Relaxed surfaces of ThOsIrP2 (P4/nmm)

Miller indices refer to the conventional cell with roughly a = 4.2 Å, c = 9.6 Å. A slab's termination, or an adsorbate's site, needn't be the most stable one. Unless it was free, the lattice is the bulk crystal's, which may come from another functional.

A (001) slab (2 Ir, 2 Os, 4 P and 2 Th atoms), relaxed in RPBE:
10
Lattice="4.2413 0 0 0 4.2413 0 0 0 25.126" pbc="T T F"
P 3.181 1.06 8.065
Ir 3.181 3.181 9.016
Th 1.06 1.06 10.043
P 3.181 3.181 11.353
Os 1.06 3.181 12.519
Os 3.181 1.06 12.607
P 1.06 1.06 13.773
Th 3.181 3.181 15.083
Ir 1.06 1.06 16.11
P 1.06 3.181 17.061

A (001) slab with N added as an adsorbate (4 Ir, 1 N, 4 Os, 8 P and 4 Th atoms), relaxed in RPBE with the first 14 atoms held:
21
Lattice="4.2413 4.2413 0 -4.2413 4.2413 0 0 0 25.126" pbc="T T F"
P -1.06 1.06 6.815
P -1.06 5.302 6.815
Ir -1.06 3.181 7.766
Ir 3.181 3.181 7.766
Th 1.06 1.06 8.793
Th 1.06 5.302 8.793
P -1.06 3.181 10.103
P 3.181 3.181 10.103
Os -3.181 3.181 11.269
Os 1.06 3.181 11.269
Os -1.06 1.06 11.357
Os -1.06 5.302 11.357
P 1.06 1.06 12.523
P 1.06 5.302 12.523
Th -1.06 3.179 13.676
Th -1.06 7.421 13.85
Ir 1.061 1.064 14.852
Ir 1.06 5.305 14.852
P -2.726 3.186 16.006
P 0.605 3.186 16.006
N -1.06 3.184 16.19

A (001) slab (4 Ir, 4 Os, 8 P and 4 Th atoms), relaxed in RPBE with the first 14 atoms held:
20
Lattice="4.2413 4.2413 0 -4.2413 4.2413 0 0 0 25.126" pbc="T T F"
P -1.06 1.06 6.815
P -1.06 5.302 6.815
Ir -1.06 3.181 7.766
Ir 3.181 3.181 7.766
Th 1.06 1.06 8.793
Th 1.06 5.302 8.793
P -1.06 3.181 10.103
P 3.181 3.181 10.103
Os -3.181 3.181 11.269
Os 1.06 3.181 11.269
Os -1.06 1.06 11.357
Os -1.06 5.302 11.357
P 1.06 1.06 12.523
P 1.06 5.302 12.523
Th -1.06 3.181 13.821
Th 3.181 3.181 13.822
Ir 1.06 1.061 14.864
Ir 1.06 5.302 14.864
P -3.181 3.181 15.803
P 1.06 3.181 15.803

A (001) slab with O added as an adsorbate (4 Ir, 1 O, 4 Os, 8 P and 4 Th atoms), relaxed in RPBE with the first 14 atoms held:
21
Lattice="4.2413 4.2413 0 -4.2413 4.2413 0 0 0 25.126" pbc="T T F"
P -1.06 1.06 6.815
P -1.06 5.302 6.815
Ir -1.06 3.181 7.766
Ir 3.181 3.181 7.766
Th 1.06 1.06 8.793
Th 1.06 5.302 8.793
P -1.06 3.181 10.103
P 3.181 3.181 10.103
Os -3.181 3.181 11.269
Os 1.06 3.181 11.269
Os -1.06 1.06 11.357
Os -1.06 5.302 11.357
P 1.06 1.06 12.523
P 1.06 5.302 12.523
Th -1.005 3.181 13.755
Th 3.166 3.181 14.01
Ir 0.926 1.037 14.84
Ir 0.926 5.326 14.84
P -2.949 3.181 15.795
P 0.965 3.181 15.895
O 2.534 3.182 16.261
